Relaxed surfaces of Ni2FeO4 (Fd-3m)

Miller indices refer to the conventional cell with roughly a = 8.2 Å. A slab's termination, or an adsorbate's site, needn't be the most stable one. Unless it was free, the lattice is the bulk crystal's, which may come from another functional.

A (100) slab (12 Fe, 24 Ni and 48 O atoms, net moment 24 μB), relaxed in r2SCAN with the first 28 atoms held:
84
Lattice="5.7925 0 0 0 11.585 0 0 0 25.4746" pbc="T T F"
Ni 4.344 1.448 11.237
O 2.996 2.896 11.166
O 5.692 2.896 11.166
Ni 4.344 4.344 11.237
Ni 4.344 7.241 11.237
O 2.996 8.689 11.166
O 5.692 8.689 11.166
Ni 4.344 10.137 11.237
O 2.996 0 11.307
O 5.692 0 11.307
O 2.996 5.793 11.307
O 5.692 5.793 11.307
Fe 1.448 2.896 12.261
Fe 1.448 8.689 12.261
O 4.344 1.348 13.214
O 4.344 4.444 13.214
O 4.344 7.141 13.214
O 4.344 10.237 13.214
Ni 0 0 13.285
Ni 2.896 0 13.285
Ni 0 5.793 13.285
Ni 2.896 5.793 13.285
O 1.448 1.348 13.355
O 1.448 4.444 13.355
O 1.448 7.141 13.355
O 1.448 10.237 13.355
Fe 4.344 2.896 14.309
Fe 4.344 8.689 14.309
O 0.22 0 7.184
O 2.678 0 7.185
O 0.22 5.793 7.184
O 2.678 5.793 7.185
Ni 1.449 1.437 7.312
Ni 1.449 4.356 7.312
Ni 1.449 7.229 7.312
Ni 1.449 10.148 7.312
O 0.247 2.896 7.392
O 2.649 2.896 7.386
O 0.247 8.689 7.392
O 2.649 8.689 7.386
Fe 4.346 0 8.105
Fe 4.346 5.793 8.105
O 4.347 1.541 9.232
Ni 0.014 2.896 9.241
Ni 2.886 2.896 9.238
O 4.347 4.251 9.232
O 4.347 7.334 9.232
Ni 0.014 8.689 9.241
Ni 2.886 8.689 9.238
O 4.347 10.044 9.232
O 1.449 1.57 9.294
O 1.449 4.223 9.294
O 1.449 7.363 9.294
O 1.449 10.015 9.294
Fe 1.453 0 10.299
Fe 1.453 5.793 10.299
O 0.167 0 15.261
Ni 1.447 1.487 15.342
Ni 1.447 4.306 15.342
O 0.167 5.793 15.261
Ni 1.447 7.279 15.342
Ni 1.447 10.098 15.342
O 0.039 2.896 15.435
O 2.802 2.896 15.401
O 0.039 8.689 15.435
O 2.802 8.689 15.401
O 2.848 0 15.545
O 2.848 5.793 15.545
Fe 4.6 0 16.481
Fe 4.6 5.793 16.481
Ni 2.85 2.896 17.389
Ni 5.637 2.896 17.418
Ni 2.85 8.689 17.389
Ni 5.637 8.689 17.418
Fe 2.325 0 17.544
O 1.406 1.588 17.485
O 1.406 4.205 17.485
Fe 2.325 5.793 17.544
O 1.406 7.38 17.485
O 1.406 9.997 17.485
O 4.179 1.487 17.58
O 4.179 4.305 17.58
O 4.179 7.28 17.58
O 4.179 10.098 17.58

A (100) slab (12 Fe, 24 Ni and 48 O atoms, net moment 24 μB), relaxed in r2SCAN:
84
Lattice="8.1918 0 0 0 8.1918 0 0 0 26.4278" pbc="T T F"
O 1.805 3.896 7.869
O 4.339 6.343 7.869
O 2.187 0.113 7.992
O 3.957 1.935 7.992
O 6.274 4.25 7.991
O 8.062 5.989 7.991
Ni 4.113 0.048 8.125
Ni 2.031 2 8.125
Ni 8.136 4.097 8.138
Ni 6.199 6.143 8.138
O 0.096 2.216 8.284
Fe 3.072 5.12 8.315
O 6.048 8.024 8.284
Fe 5.202 2.988 8.917
Fe 0.941 7.252 8.917
O 3.992 4.195 9.886
O 2.152 6.045 9.886
O 8.116 0.068 10.124
O 6.22 1.98 10.124
O 1.948 2.094 10.126
Ni 8.181 2.058 10.12
O 0.038 4.031 10.137
O 6.106 6.209 10.137
O 4.196 8.146 10.126
Ni 6.155 8.182 10.12
Ni 1.976 4.031 10.251
Ni 4.168 6.208 10.251
Fe 3.072 1.024 11.175
Fe 7.168 5.12 11.213
O 6.218 0.066 12.037
O 8.118 1.982 12.037
Ni 6.127 2.059 12.15
Ni 0.017 8.181 12.15
O 4.157 2.145 12.207
Ni 4.091 4.097 12.206
O 2.118 4.179 12.182
Ni 2.053 6.143 12.206
O 4.026 6.061 12.182
O 1.987 8.095 12.207
O 6.057 4.039 12.263
O 0.087 6.201 12.263
Fe 0.997 3.072 13.214
Fe 5.147 7.168 13.214
Ni 2.053 0.001 14.222
O 4.026 0.083 14.246
O 2.118 1.965 14.246
Ni 4.091 2.047 14.222
O 6.057 2.105 14.165
O 4.157 3.999 14.221
O 1.987 6.241 14.221
O 0.087 8.135 14.165
Ni 6.127 4.085 14.278
Ni 0.017 6.155 14.278
O 8.118 4.161 14.391
O 6.218 6.078 14.391
Fe 7.168 1.024 15.214
Fe 3.072 5.12 15.253
Ni 1.976 2.113 16.177
Ni 4.168 8.127 16.177
O 0.038 2.113 16.291
O 1.948 4.05 16.302
Ni 8.181 4.086 16.308
O 6.22 4.163 16.304
O 8.116 6.076 16.304
O 4.196 6.19 16.302
Ni 6.155 6.153 16.308
O 6.106 8.127 16.291
O 2.152 0.099 16.542
O 3.992 1.949 16.542
Fe 5.202 3.156 17.511
Fe 0.941 7.084 17.511
Fe 3.072 1.024 18.113
O 0.096 3.928 18.144
O 6.048 6.312 18.144
Ni 6.199 0.001 18.29
Ni 8.136 2.047 18.29
Ni 2.031 4.144 18.303
Ni 4.113 6.096 18.303
O 8.062 0.154 18.437
O 6.274 1.894 18.437
O 3.957 4.209 18.436
O 2.187 6.031 18.436
O 1.805 2.248 18.559
O 4.339 7.992 18.559

A (310) slab (16 Fe, 32 Ni and 64 O atoms, net moment 30.7 μB), relaxed in r2SCAN:
112
Lattice="8.1918 0 0 0 12.9524 0 0 0 24.5915" pbc="T T F"
O 2.109 1.829 7.064
O 2.193 7.584 7.057
Ni 0.417 7.823 7.376
O 3.724 4.25 7.582
O 0.137 9.615 7.672
Ni 1.982 3.46 7.836
Fe 3.146 6.178 7.788
Ni 2.111 9.696 7.78
O 0.098 3.367 8.041
O 4.035 9.86 7.994
Fe 1.662 0.542 8.207
O 2.23 11.663 8.322
O 6.267 5.263 8.391
O 5.975 11.756 8.391
Ni 4.12 11.635 8.494
O 1.728 5.144 8.603
Ni 8.077 5.139 8.574
Fe 7.121 10.375 8.89
O 4.077 0.505 8.956
Ni 6.069 0.62 9.045
Fe 5.043 3.952 8.952
O 8.071 6.989 8.973
O 8.13 0.796 9.09
O 4.176 7.07 9.061
Ni 6.106 7.051 9.079
O 6.05 2.507 9.631
O 6.041 8.948 9.619
O 2.047 2.613 9.692
Ni 8.136 2.614 9.729
O 2.154 9.119 9.681
Ni 4.096 9.075 9.667
Ni 2.024 11.027 10.298
O 0.02 11.069 10.309
Fe 3.166 1.287 10.42
O 0.022 4.396 10.443
Fe 1.046 7.752 10.366
O 4.005 10.961 10.374
Ni 2.024 4.501 10.461
O 4.038 4.563 10.476
Ni 8.15 12.951 10.908
O 6.136 0.096 10.963
Ni 4.087 6.444 10.99
O 6.101 6.517 10.989
O 1.987 12.911 10.988
O 2.074 6.395 11.089
O 4.155 8.361 11.44
O 8.048 1.899 11.488
Ni 6.089 1.95 11.648
Ni 6.149 8.411 11.584
O 8.131 8.481 11.706
Fe 5.109 11.687 11.689
Fe 7.109 5.173 11.772
O 4.148 2.011 11.864
O 6.287 10.31 12.249
O 1.867 10.438 12.209
Ni 8.175 10.363 12.218
O 2.191 3.938 12.343
O 5.963 3.809 12.383
Ni 4.079 3.885 12.374
O 0.052 12.237 12.727
Fe 3.013 9.075 12.819
Fe 1.014 2.561 12.903
O 4.035 5.767 12.885
Ni 1.994 12.297 12.943
Ni 2.053 5.836 13.007
O 3.952 12.349 13.103
O 0.059 5.886 13.152
O 6.17 7.852 13.503
O 2.04 1.199 13.629
O 6.083 1.337 13.603
O 2.005 7.731 13.602
Ni 8.183 7.804 13.601
Ni 4.054 1.297 13.684
Ni 6.12 9.747 14.131
O 8.134 9.685 14.115
O 4.118 9.851 14.148
Fe 7.262 0.009 14.171
O 8.101 3.286 14.218
Fe 5.142 6.496 14.226
O 4.116 3.179 14.283
Ni 6.12 3.22 14.293
O 6.249 5.128 14.911
Ni 0 5.173 14.925
Ni 4.04 11.633 14.863
O 6.143 11.635 14.899
O 1.945 5.3 14.972
O 1.954 11.741 14.96
O 4.034 0.499 15.501
Ni 1.973 0.676 15.546
O 0.08 7.178 15.53
Ni 2.01 7.196 15.513
O 8.173 0.79 15.636
O 3.975 7.258 15.619
Fe 0.947 10.296 15.639
Fe 3.025 3.872 15.702
Ni 3.981 9.109 16.018
O 5.824 9.103 15.989
Ni 0.024 2.613 16.097
O 1.879 2.492 16.2
O 2.171 8.984 16.201
O 6.326 2.585 16.269
Fe 5.758 0.753 16.384
O 8.131 4.387 16.597
O 4.194 10.88 16.551
Ni 6.207 4.551 16.811
Fe 7.242 8.07 16.803
Ni 6.078 10.787 16.756
O 4.233 4.632 16.919
O 7.82 9.998 17.01
Ni 4.513 6.425 17.215
O 6.289 6.664 17.535
O 6.205 12.419 17.528

A (311) slab (10 Fe, 20 Ni and 40 O atoms, net moment 16.7 μB), relaxed in r2SCAN with the first 23 atoms held:
70
Lattice="5.7925 0 0 -2.8963 9.6058 0 0 0 25.9362" pbc="T T F"
O -0.1 0.843 10.903
O 2.996 0.843 10.903
O -1.448 5.555 10.86
Ni 4.344 2.183 11.456
O -0.1 3.523 12.01
O 2.996 3.523 12.01
O 1.448 8.417 12.053
O -1.448 8.356 12.181
Fe 1.448 6.549 12.383
Ni 0 0 12.691
Ni 2.896 0 12.691
Ni -1.448 4.803 12.691
Fe 1.448 3.056 13
O 4.344 1.25 13.202
O 1.448 1.189 13.33
O -0.1 6.083 13.373
O 2.996 6.083 13.373
Ni -1.448 7.423 13.926
O 4.344 4.05 14.522
O -0.1 8.763 14.48
O 2.996 8.763 14.48
O 1.448 3.99 14.651
Fe 4.344 2.183 14.853
O -1.448 7.681 7.184
O 0.047 2.634 7.306
O 2.849 2.634 7.306
O 1.448 7.666 7.368
Ni 1.448 3.727 7.794
Fe -1.448 5.941 7.767
Ni -0.015 8.765 7.815
Ni 2.911 8.765 7.815
Fe 4.344 2.272 8.019
O 1.448 0.272 8.271
O 4.344 0.324 8.294
O 0.127 5.212 8.328
O 2.77 5.212 8.328
Ni 1.448 6.575 8.961
O 4.344 3.104 9.647
O 0.083 7.875 9.593
O 2.813 7.875 9.593
O 1.448 3.141 9.655
Fe 1.448 1.269 9.895
Ni 0.009 4.359 10.198
Ni 2.887 4.359 10.198
Ni 1.448 9.169 10.224
Fe -1.448 7.415 10.571
O 1.448 5.652 10.686
Ni 1.448 0.432 15.175
Ni -0.001 5.255 15.18
Ni 2.897 5.255 15.18
Fe 1.448 8.308 15.444
O -1.448 6.507 15.712
O 0.078 1.713 15.806
O 2.818 1.713 15.806
O 1.448 6.466 15.798
Ni 1.448 3.039 16.39
O 0.099 4.369 17.018
O 2.797 4.369 17.018
O -1.448 9.295 17.14
O 1.448 9.299 17.169
Fe -1.448 7.363 17.427
Ni 0.004 0.91 17.619
Ni 2.892 0.91 17.619
Ni 1.448 5.68 17.63
Fe 4.344 3.716 17.732
O 1.448 2.033 18.022
O 4.344 1.965 18.278
O 0.066 6.892 18.38
O 2.83 6.892 18.38
Ni 1.448 8.086 18.584
